Relaxed surfaces of CuAlZr4 (P4/mmm)

Miller indices refer to the conventional cell with roughly a = 3.3 Å, c = 11.2 Å. A slab's termination, or an adsorbate's site, needn't be the most stable one. Unless it was free, the lattice is the bulk crystal's, which may come from another functional.

A (001) slab (1 Al, 1 Cu and 4 Zr atoms), relaxed in RPBE with the first 2 atoms held:
6
Lattice="3.1728 0 0 0 3.1728 0 0 0 24.9743" pbc="T T F"
Zr 1.586 1.586 11.118
Zr 0 0 13.423
Zr 1.586 1.586 7.567
Cu 0 0 9.289
Al 1.586 1.586 15.521
Zr 0 0 17.428

A (001) slab with CO added as an adsorbate (4 Al, 1 C, 4 Cu, 1 O and 16 Zr atoms), relaxed in RPBE with the first 16 atoms held:
26
Lattice="6.3456 0 0 0 6.3456 0 0 0 24.9743" pbc="T T F"
Zr 0 0 6.296
Zr 3.173 0 6.296
Zr 0 3.173 6.296
Zr 3.173 3.173 6.296
Al 1.586 1.586 8.204
Al 4.759 1.586 8.204
Al 1.586 4.759 8.204
Al 4.759 4.759 8.204
Zr 0 0 10.301
Zr 3.173 0 10.301
Zr 0 3.173 10.301
Zr 3.173 3.173 10.301
Zr 1.586 1.586 12.606
Zr 4.759 1.586 12.606
Zr 1.586 4.759 12.606
Zr 4.759 4.759 12.606
Cu 6.264 6.182 14.437
Cu 3.253 3.336 14.461
Cu 6.268 3.355 14.531
Cu 3.248 6.254 14.489
Zr 1.561 1.587 15.954
Zr 4.764 1.593 16.084
Zr 1.564 4.82 16.266
Zr 4.768 4.827 16.383
C 0.029 0.181 16.828
O 0.04 5.3 17.652

A (001) slab with CO added as an adsorbate (4 Al, 1 C, 4 Cu, 1 O and 16 Zr atoms), relaxed in RPBE with the first 16 atoms held:
26
Lattice="6.3456 0 0 0 6.3456 0 0 0 24.9743" pbc="T T F"
Zr 0 0 6.296
Zr 3.173 0 6.296
Zr 0 3.173 6.296
Zr 3.173 3.173 6.296
Al 1.586 1.586 8.204
Al 4.759 1.586 8.204
Al 1.586 4.759 8.204
Al 4.759 4.759 8.204
Zr 0 0 10.301
Zr 3.173 0 10.301
Zr 0 3.173 10.301
Zr 3.173 3.173 10.301
Zr 1.586 1.586 12.606
Zr 4.759 1.586 12.606
Zr 1.586 4.759 12.606
Zr 4.759 4.759 12.606
Cu 3.238 3.238 14.228
Cu 6.258 6.258 14.362
Cu 6.276 3.266 14.548
Cu 3.266 6.276 14.548
Zr 4.481 1.818 16.144
Zr 1.818 4.481 16.144
Zr 1.388 1.388 16.189
Zr 4.97 4.97 16.331
C 2.664 2.664 17.245
O 3.637 3.637 17.444
